Computed properties of Ca2MgHg3O6 (C2/m)

This crystal was derived from MgHgO2 (R-3m; itself a constructed crystal) by replacing 66.7% of the Mg by Ca in an ordered pattern.

How was it computed?
We optimised the atoms and lattice with plane-wave PBEsol in our DFT code, keeping the symmetry. For comparison we relaxed it with the hybrid HSE06 (our DFT code) and the machine-learned potential MACE-MPA-0+D3(BJ).

Computing times, on virtual CPUs of a shared AMD EPYC server
Method | k-points | One run
PBEsol (our DFT code) | 5×5×4 | 33 s on 1 CPU
r2SCAN (our DFT code) | 5×5×4 | 27 s on 1 CPU
TASK (VASP) | 5×5×4 | not given
HSE06 (our DFT code) | 3×3×3 | 73 s on 1 CPU
revPBE0 (our DFT code) | 3×3×3 | 75 s on 1 CPU
MACE-MPA-0+D3(BJ) | n/a | under 1 s on 1 CPU
One run is the wall time to compute the 12-atom cell from scratch, at fixed geometry with those k-points, plus any analysis of its bands, orbitals and charges, which differs between methods. Semilocal runs correct the energies, forces and stresses of HSE06 (our DFT code) and revPBE0 (our DFT code) for a coarse k-mesh, and a single run's time leaves them out.

Spin-orbit coupling is left out of the properties listed below, though the crystal holds Hg. The HSE06 k-mesh is coarse, which can put its gap about 0.05 eV off.

What does the calculation predict?
Property | PBEsol | HSE06 | MACE-MPA-0+D3(BJ)
Band gap (eV) | 2.26 | 3.68 | n/a
Formation energy (eV/atom) | −1.725 | −1.670 | −1.856
Volume per atom (Å³) | 15.67 | 16.02 | 15.96
Mean static permittivity | 8.2 | n/a | n/a
Bulk modulus (GPa) | 82 | 80 | 79

In PBEsol the gap is indirect; the valence edge is mainly O p.

What is known of its stability?
At 0 K, PBEsol finds no imaginary vibration at the zone centre. Its PBEsol energy of mixing from MgHgO2 and CaHgO2 in the R-3m structure is +14 meV/atom.

Where are the atoms?
The crystal is monoclinic (C2/m). Its primitive cell in extended XYZ format, in Å:
12
Lattice="5.1602 -2.9792 0.0089 5.1653 2.9881 0.0045 -1.7106 0.9876 6.1019" pbc="T T T"
O 3.571 2.065 1.094
O 1.593 -0.92 1.098
O 5.162 -1.137 1.098
O 1.856 -1.072 5.013
O 5.044 -1.069 5.022
O 3.453 2.134 5.017
Mg 0 0 0
Ca 3.443 0.005 0.004
Ca 6.883 0.004 0.009
Hg 1.725 -0.996 3.055
Hg 5.109 -1.092 3.06
Hg 3.506 2.089 3.055

Ca has 6 O at 2.33 to 2.34 Å; Mg has 6 O at 2.14 Å.